Relaxed point defects in Tl2C3N6 (R-3c)

Each is one defect in a periodic cell, named by the atoms that it adds and removes. Nearby atoms may have rearranged, and its site needn't be the most stable one. Unless it was free, the lattice is the bulk crystal's, which may come from another functional.

One N vacancy (C18N35Tl12, charge +1), loosely relaxed in r2SCAN:
65
Lattice="-3.1823 -1.8373 -9.7838 -9.547 -5.512 0 -9.547 5.512 0" pbc="T T T"
Tl -9.473 1.827 -9.668
Tl -6.397 -3.677 -9.576
Tl -12.615 -3.571 -9.603
N -14.56 -4.175 -8.751
N -5.687 -1.796 -8.563
N -12 -1.681 -8.567
N -8.137 0.34 -8.58
N -11.323 -5.103 -8.466
N -18.401 -1.805 -8.511
N -14.574 0.335 -8.547
N -11.439 1.425 -8.497
N -8.316 -4.095 -8.265
C -14.903 -3.912 -7.578
C -11.726 -1.558 -7.376
C -5.401 -1.642 -7.38
C -14.623 0.006 -7.367
C -8.18 0.016 -7.402
C -11.403 -5.491 -7.304
C -18.12 -1.663 -7.327
C -11.787 1.631 -7.341
C -8.657 -3.882 -7.121
N -15.275 -3.717 -6.441
N -11.487 -1.393 -6.19
N -5.133 -1.43 -6.202
N -14.608 -0.312 -6.183
N -8.163 -0.325 -6.221
N -12.178 1.778 -6.183
N -11.422 -5.852 -6.136
N -17.877 -1.474 -6.14
N -9.054 -3.722 -5.948
Tl -15.903 -1.82 -5.107
Tl -9.537 -1.723 -5.055
Tl -3.201 -1.843 -5.039
Tl -6.344 0.013 -4.826
Tl -19.118 -0.031 -4.69
Tl -12.75 0.018 -4.745
N -14.055 -1.49 -3.695
N -6.9 1.913 -3.714
N -7.751 -1.461 -3.594
N -10.779 -0.435 -3.646
N -4.457 -0.432 -3.627
N -17.163 -0.346 -3.598
N -10.875 4.011 -3.638
N -13.311 1.906 -3.511
N -10.437 -3.71 -3.092
C -13.996 -1.85 -2.522
C -10.469 -0.221 -2.475
C -7.246 2.053 -2.538
C -10.827 3.689 -2.452
C -7.763 -1.872 -2.444
C -16.88 -0.195 -2.417
C -4.194 -0.229 -2.447
C -13.679 2.073 -2.36
C -10.917 -3.614 -2.027
N -14 -2.206 -1.352
N -7.549 2.247 -1.369
N -7.809 -2.3 -1.289
N -3.905 -0.086 -1.264
N -10.15 -0.047 -1.309
N -10.857 3.367 -1.275
N -16.533 -0.088 -1.243
N -14.011 2.308 -1.193
Tl -12.638 -3.717 -0.299
Tl -9.516 1.899 -0.197
Tl -15.924 1.794 -0.099

One Tl vacancy (C18N36Tl11, charge -2, atomic moments summing to 0.7 μB), loosely relaxed in r2SCAN:
65
Lattice="-3.1823 -1.8373 -9.7838 -9.547 -5.512 0 -9.547 5.512 0" pbc="T T T"
Tl -12.719 -3.711 -9.657
Tl -6.356 -3.655 -9.704
Tl -9.578 1.847 -9.648
N -11.324 -5.11 -8.571
N -14.726 -4.035 -8.599
N -5.741 -1.775 -8.555
N -18.404 -1.813 -8.503
N -12.151 -1.812 -8.494
N -14.67 0.307 -8.488
N -8.228 0.397 -8.494
N -11.451 1.313 -8.522
N -8.242 -4.037 -8.436
C -11.298 -5.462 -7.365
C -14.993 -3.852 -7.412
C -5.474 -1.569 -7.357
C -8.503 -3.847 -7.256
C -18.117 -1.669 -7.321
C -11.801 -1.692 -7.322
C -14.679 -0.024 -7.314
C -8.284 0.058 -7.317
C -11.802 1.499 -7.338
N -11.277 -5.87 -6.238
N -15.293 -3.71 -6.24
N -5.154 -1.325 -6.22
N -12.219 1.707 -6.227
N -8.797 -3.727 -6.07
N -17.851 -1.465 -6.145
N -11.512 -1.516 -6.147
N -14.612 -0.361 -6.134
N -8.269 -0.269 -6.138
Tl -15.905 -1.835 -5.026
Tl -9.547 -1.839 -5.042
Tl -6.274 -0.015 -4.781
Tl -12.743 0.14 -4.758
Tl -19.18 -0.087 -4.74
N -7.7 -1.431 -3.658
N -6.969 1.914 -3.689
N -10.183 -3.65 -3.632
N -13.964 -1.524 -3.636
N -10.809 -0.379 -3.624
N -17.103 -0.335 -3.636
N -4.373 0.003 -3.611
N -13.799 1.719 -3.553
N -10.495 3.759 -3.561
C -10.508 -3.491 -2.463
C -13.985 -1.862 -2.462
C -7.669 -1.823 -2.493
C -16.81 -0.183 -2.459
C -10.494 -0.185 -2.456
C -7.301 2.058 -2.513
C -4.219 -0.021 -2.415
C -13.861 1.931 -2.371
C -10.649 3.611 -2.376
N -10.803 -3.276 -1.293
N -14.068 -2.212 -1.286
N -7.706 -2.215 -1.34
N -16.485 -0.056 -1.28
N -10.141 -0.056 -1.288
N -7.598 2.229 -1.342
N -3.983 -0.04 -1.189
N -13.977 2.212 -1.156
N -10.831 3.362 -1.162
Tl -12.763 -3.7 -0.146
Tl -6.346 -3.656 -0.085
Tl -9.557 1.841 -0.105

One interstitial N atom (C18N37Tl12, charge +1), loosely relaxed in r2SCAN:
67
Lattice="-3.1823 -1.8373 -9.7838 -9.547 -5.512 0 -9.547 5.512 0" pbc="T T T"
Tl -9.548 1.836 -9.661
Tl -12.701 -3.873 -9.56
Tl -15.786 1.834 -9.63
N -11.926 2.568 -9.103
N -18.329 -1.737 -8.579
N -11.364 -5.306 -8.465
N -8.19 -4.151 -8.548
N -12.118 -1.88 -8.463
N -14.302 0.476 -8.516
N -14.668 -4.164 -8.42
N -5.747 -1.806 -8.365
N -8.209 0.375 -8.406
C -12.142 2.374 -7.755
C -8.565 -3.885 -7.405
C -18.092 -1.589 -7.386
C -14.433 0.055 -7.36
C -11.443 -5.493 -7.258
C -14.978 -3.913 -7.26
C -11.796 -1.581 -7.324
C -5.433 -1.646 -7.196
C -8.253 0.019 -7.238
N -11.965 2.087 -6.631
N -8.986 -3.706 -6.272
N -17.874 -1.424 -6.191
N -11.461 -1.232 -6.189
N -14.523 -0.326 -6.21
N -15.313 -3.729 -6.094
N -8.234 -0.328 -6.058
N -11.468 -5.683 -6.044
N -5.164 -1.433 -6.013
Tl -15.951 -1.839 -5.04
Tl -9.548 -1.847 -5.028
Tl -3.214 -1.651 -4.925
Tl -9.501 -5.485 -4.756
Tl -12.761 -0.099 -4.699
Tl -6.434 0.035 -4.627
N -13.223 1.89 -3.79
N -17.041 -0.29 -3.748
N -10.104 -3.616 -3.6
N -14.09 -1.586 -3.626
N -10.832 -0.508 -3.566
N -10.833 4.026 -3.647
N -7.713 -1.495 -3.526
N -4.467 -0.306 -3.477
N -7.124 1.915 -3.509
C -16.732 -0.115 -2.568
C -13.567 2.022 -2.599
C -14.061 -1.953 -2.454
C -10.84 3.56 -2.514
C -10.475 -3.52 -2.429
C -7.65 -1.865 -2.364
C -10.615 -0.423 -2.37
C -4.146 -0.181 -2.306
C -7.446 1.96 -2.332
N -16.388 -0.002 -1.406
N -13.86 2.229 -1.441
N -10.931 3.079 -1.393
N -10.797 -3.371 -1.259
N -14.096 -2.316 -1.285
N -7.656 -2.23 -1.189
N -10.373 -0.357 -1.167
N -3.776 -0.091 -1.139
N -7.695 2.048 -1.121
Tl -9.654 1.517 -0.279
Tl -15.78 1.832 -0.204
N -9.441 4.941 -0.139
Tl -3.19 1.803 -0.047

One interstitial N atom (C18N37Tl12, charge +3), loosely relaxed in r2SCAN:
67
Lattice="-3.1823 -1.8373 -9.7838 -9.547 -5.512 0 -9.547 5.512 0" pbc="T T T"
Tl -12.643 -3.794 -9.662
N -11.932 3.088 -9.719
Tl -18.727 -3.711 -9.589
Tl -15.655 1.83 -9.632
N -11.398 2.463 -8.707
N -11.222 -5.13 -8.578
N -12.007 -1.813 -8.57
N -18.241 -1.692 -8.561
N -14.27 0.396 -8.634
N -8.055 0.269 -8.511
N -14.549 -4.194 -8.445
N -8.05 -4.055 -8.433
N -5.493 -1.845 -8.392
C -12.027 2.243 -7.585
C -14.448 -0.022 -7.484
C -11.415 -5.491 -7.417
C -18.022 -1.531 -7.362
C -11.769 -1.538 -7.405
C -14.917 -3.967 -7.299
C -8.495 -3.818 -7.316
C -8.188 0.001 -7.312
C -5.346 -1.684 -7.194
N -12.318 1.941 -6.489
N -11.559 -5.832 -6.257
N -14.568 -0.392 -6.332
N -15.335 -3.8 -6.154
N -8.995 -3.656 -6.208
N -17.846 -1.311 -6.158
N -11.514 -1.221 -6.24
N -8.27 -0.264 -6.129
N -5.22 -1.477 -5.983
Tl -15.948 -1.898 -5.15
Tl -9.621 -1.772 -5.072
Tl -9.759 -5.396 -4.896
Tl -3.325 -1.717 -4.892
Tl -12.842 -0.043 -4.79
Tl -6.459 0.038 -4.643
N -10.944 4.033 -3.779
N -10.369 -3.574 -3.712
N -14.351 -1.361 -3.662
N -13.33 1.841 -3.673
N -7.769 -1.504 -3.641
N -10.926 -0.482 -3.612
N -7.09 1.977 -3.519
N -4.535 -0.329 -3.418
N -17.554 -0.166 -3.258
C -10.826 3.6 -2.628
C -10.552 -3.525 -2.501
C -7.645 -1.975 -2.518
C -14.171 -1.836 -2.538
C -13.605 1.932 -2.475
C -10.586 -0.374 -2.449
C -4.168 -0.215 -2.261
C -7.314 2.103 -2.327
C -17.627 -0.208 -2.087
N -10.768 3.193 -1.482
N -7.644 -2.433 -1.379
N -13.994 -2.267 -1.409
N -10.689 -3.44 -1.283
N -10.188 -0.295 -1.287
N -13.8 2.103 -1.276
N -3.75 -0.135 -1.104
N -7.524 2.266 -1.112
N -17.356 -0.423 -0.825
Tl -9.526 1.593 -0.367
Tl -12.552 -3.779 -0.088
Tl -6.142 -3.448 -0.083

One interstitial N atom (C18N37Tl12, charge -1), loosely relaxed in r2SCAN:
67
Lattice="-3.1823 -1.8373 -9.7838 -9.547 -5.512 0 -9.547 5.512 0" pbc="T T T"
Tl -15.979 -5.371 -9.708
Tl -6.396 -3.596 -9.658
Tl -9.647 1.913 -9.649
Tl -12.841 -3.577 -9.525
N -8.378 -3.9 -8.671
N -12.081 -1.691 -8.655
N -18.466 -1.7 -8.625
N -14.613 0.438 -8.457
N -11.59 1.573 -8.545
N -11.278 -4.92 -8.374
N -8.301 0.46 -8.43
N -14.897 -3.558 -8.347
N -5.939 -1.803 -8.325
C -18.068 -1.638 -7.466
C -11.721 -1.566 -7.481
C -8.495 -3.826 -7.448
C -11.344 -5.552 -7.337
C -14.596 0.011 -7.311
C -8.299 0.073 -7.265
C -11.817 1.682 -7.346
C -5.534 -1.714 -7.182
C -14.991 -3.68 -7.145
N -11.29 -6.169 -6.273
N -17.723 -1.528 -6.297
N -11.391 -1.398 -6.327
N -8.616 -3.769 -6.236
N -14.509 -0.428 -6.168
N -12.099 1.749 -6.157
N -8.243 -0.301 -6.103
N -5.18 -1.548 -6.015
N -15.115 -3.772 -5.912
Tl -9.485 -1.922 -5.121
Tl -15.845 -1.898 -4.969
Tl -19.034 -0.13 -4.959
Tl -12.73 3.625 -4.997
Tl -12.671 -0.055 -4.788
Tl -6.341 -0.069 -4.661
N -10.485 -3.761 -4.132
N -7.644 -1.681 -3.662
N -17.157 -0.482 -3.689
N -10.72 -0.446 -3.715
N -14.023 -1.462 -3.572
N -4.359 -0.442 -3.575
N -13.249 1.827 -3.585
N -10.824 3.985 -3.609
N -7.037 1.791 -3.533
C -10.518 -3.746 -2.892
C -16.907 -0.179 -2.519
C -10.571 -0.224 -2.51
C -7.689 -1.869 -2.448
C -14.07 -1.787 -2.391
C -4.046 -0.174 -2.418
C -13.651 2.004 -2.441
C -7.368 1.998 -2.378
C -10.848 3.687 -2.429
N -10.371 -3.809 -1.702
N -16.636 0.051 -1.353
N -10.42 -0.035 -1.313
N -3.707 0.046 -1.267
N -13.995 2.25 -1.293
N -14.169 -2.14 -1.224
N -7.749 -2.054 -1.239
N -7.682 2.288 -1.226
N -10.924 3.379 -1.238
N -10.62 -3.636 -0.453
Tl -6.428 -3.563 -0.181
Tl -9.656 1.868 -0.178

One interstitial N atom (C18N37Tl12, charge +2, atomic moments summing to 0.7 μB), loosely relaxed in r2SCAN:
67
Lattice="-3.1823 -1.8373 -9.7838 -9.547 -5.512 0 -9.547 5.512 0" pbc="T T T"
Tl -12.677 -3.769 -9.651
N -11.887 3.154 -9.745
Tl -18.776 -3.724 -9.567
Tl -15.774 1.784 -9.645
N -11.335 2.48 -8.705
N -12.034 -1.789 -8.571
N -14.327 0.392 -8.605
N -11.277 -5.128 -8.543
N -14.592 -4.193 -8.461
N -8.158 -4.109 -8.507
N -18.134 -1.743 -8.48
N -8.096 0.221 -8.523
N -5.6 -1.873 -8.432
C -11.932 2.244 -7.594
C -14.468 -0.03 -7.454
C -11.418 -5.459 -7.369
C -8.542 -3.832 -7.373
C -11.77 -1.532 -7.407
C -14.953 -3.954 -7.312
C -17.964 -1.544 -7.289
C -8.21 -0.013 -7.317
C -5.395 -1.69 -7.243
N -12.289 1.963 -6.498
N -14.561 -0.411 -6.301
N -11.506 -5.769 -6.193
N -15.362 -3.78 -6.167
N -8.979 -3.646 -6.245
N -11.501 -1.231 -6.243
N -17.805 -1.29 -6.082
N -8.284 -0.242 -6.124
N -5.21 -1.46 -6.048
Tl -15.933 -1.89 -5.059
Tl -9.614 -1.783 -5.072
Tl -3.275 -1.728 -4.976
Tl -9.66 -5.407 -4.845
Tl -12.821 -0.004 -4.824
Tl -6.428 0.018 -4.674
N -10.274 -3.585 -3.697
N -13.338 1.867 -3.707
N -10.919 4.044 -3.73
N -7.771 -1.475 -3.646
N -14.293 -1.354 -3.624
N -10.93 -0.481 -3.62
N -4.486 -0.341 -3.501
N -7.045 1.937 -3.51
N -17.434 -0.292 -3.252
C -10.876 3.592 -2.588
C -10.512 -3.523 -2.494
C -7.677 -1.914 -2.504
C -14.136 -1.833 -2.499
C -10.608 -0.351 -2.452
C -13.658 1.921 -2.516
C -4.153 -0.221 -2.333
C -7.33 2.071 -2.33
C -17.411 -0.242 -2.075
N -10.91 3.139 -1.455
N -13.997 -2.272 -1.366
N -7.677 -2.34 -1.357
N -10.705 -3.411 -1.29
N -10.232 -0.256 -1.285
N -13.894 2.043 -1.32
N -3.772 -0.141 -1.166
N -7.578 2.258 -1.13
N -17.177 -0.227 -0.795
Tl -9.572 1.647 -0.345
Tl -6.253 -3.61 -0.114
Tl -3.029 1.709 -0.104

One interstitial N atom (C18N37Tl12, charge -2, atomic moments summing to 0.8 μB), loosely relaxed in r2SCAN:
67
Lattice="-3.1823 -1.8373 -9.7838 -9.547 -5.512 0 -9.547 5.512 0" pbc="T T T"
Tl -12.822 -3.657 -9.694
Tl -19.031 -3.55 -9.531
Tl -16 1.705 -9.522
N -8.668 -3.657 -8.808
N -18.007 -1.639 -8.772
N -11.544 -5.241 -8.581
N -12.094 -1.792 -8.593
N -14.716 -4.113 -8.489
N -11.494 1.599 -8.521
N -5.888 -1.797 -8.396
N -8.278 0.394 -8.407
N -14.617 0.455 -8.324
C -17.443 -1.242 -7.722
C -8.829 -3.551 -7.586
C -11.593 -5.551 -7.391
C -11.778 -1.674 -7.409
C -14.943 -4.009 -7.287
N -16.597 -0.179 -7.263
C -15.127 -0.187 -7.276
C -11.702 1.713 -7.318
C -5.485 -1.681 -7.246
C -8.311 0.1 -7.22
N -8.981 -3.508 -6.377
N -17.343 -1.224 -6.386
N -11.558 -5.838 -6.201
N -11.494 -1.505 -6.236
N -14.509 -0.699 -6.241
N -15.214 -3.918 -6.1
N -5.141 -1.547 -6.078
N -11.931 1.793 -6.119
N -8.289 -0.195 -6.03
Tl -9.565 -1.802 -5.035
Tl -12.69 3.653 -4.986
Tl -15.72 -1.981 -4.875
Tl -19.01 -0.014 -4.879
Tl -12.784 -0.031 -4.911
Tl -6.331 -0.072 -4.66
N -7.616 -1.63 -3.692
N -10.821 -0.352 -3.688
N -13.444 1.831 -3.736
N -10.075 -3.544 -3.596
N -4.362 -0.414 -3.566
N -10.907 3.978 -3.576
N -13.847 -1.553 -3.508
N -17.067 -0.56 -3.525
N -6.872 1.83 -3.508
C -13.756 2.01 -2.557
C -10.511 -3.4 -2.465
C -7.692 -1.889 -2.492
C -10.563 -0.156 -2.5
C -16.867 -0.301 -2.353
C -4.084 -0.249 -2.384
C -7.288 1.998 -2.352
C -10.874 3.631 -2.403
C -13.922 -1.892 -2.34
N -14.05 2.26 -1.402
N -10.895 -3.205 -1.311
N -7.807 -2.19 -1.317
N -10.277 0.001 -1.32
N -14.072 -2.266 -1.179
N -16.667 -0.073 -1.157
N -3.766 -0.134 -1.209
N -7.64 2.203 -1.207
N -10.893 3.335 -1.211
Tl -6.431 -3.632 -0.168
Tl -3.22 1.757 -0.068
Tl -9.65 1.898 -0.01

One interstitial C atom (C19N36Tl12, charge +4), loosely relaxed in r2SCAN:
67
Lattice="-3.1823 -1.8373 -9.7838 -9.547 -5.512 0 -9.547 5.512 0" pbc="T T T"
Tl -9.532 1.838 -9.695
Tl -16.161 1.624 -9.642
Tl -12.842 -3.85 -9.519
C -13.093 2.643 -9.337
N -4.571 -2.163 -8.833
N -14.599 0.285 -8.838
N -12.01 2.184 -8.655
N -8.511 -4.162 -8.571
N -18.574 -1.851 -8.556
N -12.206 -1.907 -8.496
N -8.185 0.314 -8.52
N -14.762 -4.291 -8.413
N -11.531 -5.327 -8.256
C -4.619 -1.787 -7.588
C -14.602 0.014 -7.614
C -8.768 -3.886 -7.395
C -18.184 -1.702 -7.393
C -11.834 -1.635 -7.358
C -8.14 -0.075 -7.355
C -11.972 2.092 -7.374
C -15.041 -4.014 -7.253
C -11.491 -5.602 -7.079
N -4.805 -1.404 -6.487
N -14.55 -0.27 -6.437
N -9.053 -3.671 -6.233
N -17.858 -1.448 -6.245
N -11.477 -1.296 -6.239
N -8.053 -0.484 -6.198
N -11.823 1.912 -6.215
N -15.339 -3.781 -6.082
N -11.374 -5.884 -5.865
Tl -15.918 -1.753 -5.157
Tl -9.56 -1.767 -5.033
Tl -12.73 0.022 -4.854
Tl -9.469 -5.4 -4.735
Tl -3.09 -1.683 -4.742
Tl -6.487 0.113 -4.592
N -14.15 -1.379 -3.751
N -13.256 1.977 -3.76
N -10.821 -0.369 -3.684
N -17.118 -0.295 -3.74
N -10.142 -3.531 -3.572
N -7.765 -1.396 -3.475
N -4.556 -0.425 -3.402
N -7.056 2.009 -3.438
N -10.884 4.408 -3.031
C -14.119 -1.801 -2.596
C -13.671 2.056 -2.586
C -10.633 -0.266 -2.481
C -16.89 -0.145 -2.541
C -10.523 -3.47 -2.415
C -7.763 -1.811 -2.322
C -7.304 2.045 -2.256
C -4.237 -0.309 -2.23
C -10.504 4.315 -1.91
N -14.158 -2.212 -1.444
N -14.045 2.152 -1.439
N -10.445 -0.217 -1.266
N -16.627 -0.066 -1.349
N -10.834 -3.389 -1.223
N -7.847 -2.245 -1.171
N -3.834 -0.198 -1.058
N -7.525 2.109 -1.023
N -9.934 4.004 -0.816
Tl -12.832 -3.608 -0.261
Tl -9.5 1.487 -0.294
Tl -6.524 -3.754 -0.162

One interstitial C atom (C19N36Tl12, charge +3, atomic moments summing to 0.8 μB), loosely relaxed in r2SCAN:
67
Lattice="-3.1823 -1.8373 -9.7838 -9.547 -5.512 0 -9.547 5.512 0" pbc="T T T"
Tl -16.113 1.681 -9.694
Tl -9.567 1.848 -9.658
Tl -12.828 -3.896 -9.524
C -13.005 2.669 -9.378
N -4.441 -2.08 -8.892
N -14.337 0.243 -8.743
N -11.944 2.178 -8.668
N -14.798 -4.263 -8.469
N -8.516 -4.255 -8.54
N -12.058 -2.028 -8.486
N -18.559 -1.878 -8.501
N -8.226 0.333 -8.475
N -11.547 -5.385 -8.263
C -4.551 -1.746 -7.644
C -14.418 -0.071 -7.551
C -8.793 -3.939 -7.385
C -11.934 2.079 -7.386
C -15.081 -3.972 -7.308
C -18.192 -1.725 -7.337
C -11.756 -1.727 -7.337
C -8.16 -0.052 -7.316
C -11.498 -5.634 -7.081
N -4.801 -1.39 -6.546
N -14.504 -0.327 -6.359
N -9.054 -3.681 -6.221
N -17.882 -1.469 -6.181
N -11.456 -1.347 -6.211
N -8.056 -0.478 -6.162
N -11.806 1.895 -6.226
N -15.37 -3.734 -6.142
N -11.382 -5.899 -5.864
Tl -15.916 -1.742 -5.143
Tl -9.555 -1.78 -5.014
Tl -12.737 0.015 -4.853
Tl -9.506 -5.406 -4.731
Tl -3.149 -1.7 -4.739
Tl -6.491 0.106 -4.646
N -13.365 1.962 -3.827
N -14.177 -1.364 -3.71
N -10.849 -0.352 -3.662
N -17.152 -0.308 -3.691
N -10.17 -3.535 -3.588
N -4.587 -0.333 -3.559
N -7.808 -1.377 -3.458
N -7.065 1.999 -3.441
N -10.956 4.43 -2.987
C -13.762 2.01 -2.641
C -14.151 -1.737 -2.541
C -10.635 -0.265 -2.46
C -16.915 -0.149 -2.496
C -10.536 -3.473 -2.425
C -4.369 -0.086 -2.367
C -7.796 -1.831 -2.322
C -7.294 2.016 -2.256
C -10.494 4.329 -1.897
N -14.099 2.06 -1.484
N -14.167 -2.09 -1.37
N -10.395 -0.238 -1.256
N -16.638 -0.066 -1.308
N -10.843 -3.397 -1.236
N -7.861 -2.296 -1.181
N -4.124 0.065 -1.178
N -7.493 2.059 -1.017
N -9.826 4.038 -0.853
Tl -12.863 -3.551 -0.283
Tl -9.437 1.436 -0.229
Tl -16.043 1.74 -0.156

One interstitial Tl atom (C18N36Tl13, charge +3), loosely relaxed in r2SCAN:
67
Lattice="-3.1823 -1.8373 -9.7838 -9.547 -5.512 0 -9.547 5.512 0" pbc="T T T"
Tl -12.757 -3.666 -9.735
Tl -9.528 1.827 -9.632
N -14.65 -4.204 -8.562
N -5.819 -1.819 -8.572
N -11.351 -5.004 -8.519
N -8.21 -4.108 -8.522
N -12.193 -1.779 -8.535
N -8.173 0.389 -8.488
N -14.589 0.45 -8.47
N -18.543 -1.821 -8.401
N -11.469 1.383 -8.439
C -11.409 -5.39 -7.354
C -14.954 -3.959 -7.401
C -5.525 -1.879 -7.395
C -11.864 -1.644 -7.365
C -8.337 -3.84 -7.343
C -8.206 0.04 -7.319
C -14.785 0.219 -7.302
C -11.773 1.569 -7.274
C -18.228 -1.657 -7.231
N -11.399 -5.763 -6.189
N -15.272 -3.772 -6.23
N -5.276 -1.928 -6.174
N -11.57 -1.474 -6.186
N -8.446 -3.617 -6.126
N -17.931 -1.43 -6.055
N -8.176 -0.315 -6.135
N -14.952 0.023 -6.072
N -12.119 1.707 -6.094
Tl -9.579 -1.781 -5.163
Tl -12.683 3.677 -5.19
Tl -15.92 -1.887 -5.115
Tl -15.908 1.831 -4.925
Tl -9.593 -5.521 -4.669
Tl -12.7 -0.062 -4.697
Tl -6.353 0.047 -4.74
N -10.161 -3.551 -3.767
N -7.323 -1.864 -3.789
N -4.345 -0.415 -3.806
N -14.097 -1.528 -3.726
N -10.704 -0.371 -3.685
N -17 0.084 -3.686
N -13.83 1.775 -3.73
N -10.876 3.915 -3.673
N -7.003 1.931 -3.63
C -10.504 -3.408 -2.587
C -7.492 -2.058 -2.56
C -4.045 -0.184 -2.631
C -14.066 -1.879 -2.54
C -10.409 -0.196 -2.506
C -16.751 0.038 -2.465
C -13.939 2.002 -2.514
C -7.317 2.117 -2.457
C -10.864 3.55 -2.504
N -3.727 -0.016 -1.463
N -10.807 -3.216 -1.423
N -7.688 -2.289 -1.391
N -14.097 -2.223 -1.37
N -10.081 -0.057 -1.336
N -16.457 -0.017 -1.288
N -14.065 2.275 -1.335
N -7.617 2.361 -1.295
N -10.92 3.173 -1.337
Tl -12.745 -3.661 -0.232
Tl -3.187 -1.817 -0.062
Tl -9.517 1.83 -0.132
Tl -15.906 1.815 -0.017

One interstitial Tl atom (C18N36Tl13, charge +1), loosely relaxed in r2SCAN:
67
Lattice="-3.1823 -1.8373 -9.7838 -9.547 -5.512 0 -9.547 5.512 0" pbc="T T T"
Tl -3.184 -1.834 -9.768
Tl -6.398 -3.685 -9.606
Tl -12.723 -3.629 -9.602
Tl -9.51 1.813 -9.621
N -11.433 -5.167 -8.475
N -14.65 -4.13 -8.488
N -8.346 -4.071 -8.506
N -18.525 -1.779 -8.513
N -12.067 -1.763 -8.503
N -5.705 -1.802 -8.473
N -14.537 0.414 -8.501
N -8.187 0.367 -8.476
N -11.492 1.463 -8.493
C -11.47 -5.454 -7.277
C -14.963 -3.912 -7.321
C -8.636 -3.868 -7.331
C -5.454 -1.676 -7.273
C -18.173 -1.63 -7.346
C -11.762 -1.612 -7.324
C -14.585 0.022 -7.339
C -8.229 0.007 -7.303
C -11.749 1.631 -7.299
N -15.313 -3.757 -6.16
N -8.959 -3.719 -6.161
N -17.862 -1.421 -6.181
N -11.485 -1.411 -6.15
N -14.552 -0.369 -6.18
N -11.469 -5.761 -6.093
N -5.196 -1.506 -6.09
N -8.207 -0.35 -6.134
N -12.055 1.778 -6.125
Tl -15.909 -1.84 -5.071
Tl -9.547 -1.825 -5.025
Tl -3.191 -1.838 -5.017
Tl -9.545 -5.508 -4.744
Tl -12.731 -0.004 -4.724
Tl -6.375 0.003 -4.69
N -17.084 -0.329 -3.665
N -10.816 3.932 -3.661
N -10.22 -3.612 -3.617
N -14.071 -1.489 -3.627
N -7.733 -1.46 -3.571
N -10.803 -0.424 -3.591
N -4.421 -0.415 -3.569
N -13.328 1.886 -3.595
N -6.97 1.922 -3.592
C -14.045 -1.845 -2.456
C -16.821 -0.158 -2.483
C -10.809 3.622 -2.477
C -10.521 -3.47 -2.441
C -7.692 -1.853 -2.413
C -10.518 -0.223 -2.419
C -4.106 -0.206 -2.406
C -13.639 2.032 -2.421
C -7.315 2.08 -2.429
N -14.082 -2.203 -1.283
N -7.733 -2.246 -1.251
N -16.567 -0.032 -1.284
N -7.623 2.302 -1.261
N -10.841 3.334 -1.28
N -10.772 -3.31 -1.245
N -10.205 -0.072 -1.242
N -3.75 -0.058 -1.24
N -13.919 2.23 -1.242
Tl -12.76 -3.651 -0.125
Tl -9.55 1.792 -0.144
Tl -15.871 1.858 -0.14

One interstitial Tl atom (C18N36Tl13, charge +2, atomic moments summing to 0.8 μB), loosely relaxed in r2SCAN:
67
Lattice="-3.1823 -1.8373 -9.7838 -9.547 -5.512 0 -9.547 5.512 0" pbc="T T T"
Tl -6.357 -3.651 -9.766
Tl -12.75 -3.669 -9.699
Tl -9.544 1.824 -9.637
N -14.662 -4.15 -8.565
N -8.282 -4.055 -8.551
N -5.736 -1.785 -8.58
N -11.371 -5.051 -8.522
N -18.525 -1.807 -8.468
N -12.166 -1.782 -8.546
N -14.598 0.373 -8.527
N -8.18 0.37 -8.523
N -11.483 1.39 -8.496
C -11.418 -5.428 -7.358
C -14.963 -3.924 -7.4
C -8.487 -3.84 -7.37
C -5.445 -1.734 -7.399
C -11.84 -1.648 -7.375
C -8.213 0.013 -7.354
C -14.7 0.082 -7.352
C -18.197 -1.647 -7.3
C -11.79 1.589 -7.33
N -11.399 -5.797 -6.19
N -15.288 -3.757 -6.229
N -8.671 -3.677 -6.156
N -5.211 -1.678 -6.181
N -11.548 -1.472 -6.196
N -8.176 -0.348 -6.178
N -12.139 1.73 -6.158
N -17.899 -1.422 -6.129
N -14.769 -0.158 -6.133
Tl -15.929 -1.892 -5.092
Tl -9.574 -1.79 -5.122
Tl -12.688 3.674 -5.133
Tl -15.912 1.834 -4.931
Tl -6.349 0.048 -4.771
Tl -9.587 -5.518 -4.731
Tl -12.701 -0.056 -4.746
N -10.137 -3.575 -3.702
N -7.506 -1.687 -3.728
N -14.1 -1.494 -3.684
N -10.727 -0.373 -3.67
N -4.377 -0.426 -3.73
N -17.065 -0.164 -3.68
N -13.605 1.832 -3.705
N -10.875 3.95 -3.671
N -6.988 1.914 -3.63
C -4.076 -0.193 -2.561
C -10.485 -3.428 -2.53
C -14.061 -1.852 -2.506
C -7.576 -1.924 -2.508
C -10.435 -0.191 -2.492
C -16.829 -0.105 -2.462
C -13.788 2.001 -2.491
C -7.309 2.082 -2.457
C -10.855 3.589 -2.5
N -10.793 -3.222 -1.365
N -3.744 -0.029 -1.394
N -14.092 -2.205 -1.337
N -7.677 -2.212 -1.332
N -16.537 -0.051 -1.282
N -10.108 -0.051 -1.322
N -13.993 2.222 -1.311
N -7.607 2.308 -1.292
N -10.9 3.221 -1.333
Tl -12.729 -3.659 -0.22
Tl -9.524 1.835 -0.16
Tl -15.918 1.814 -0.091
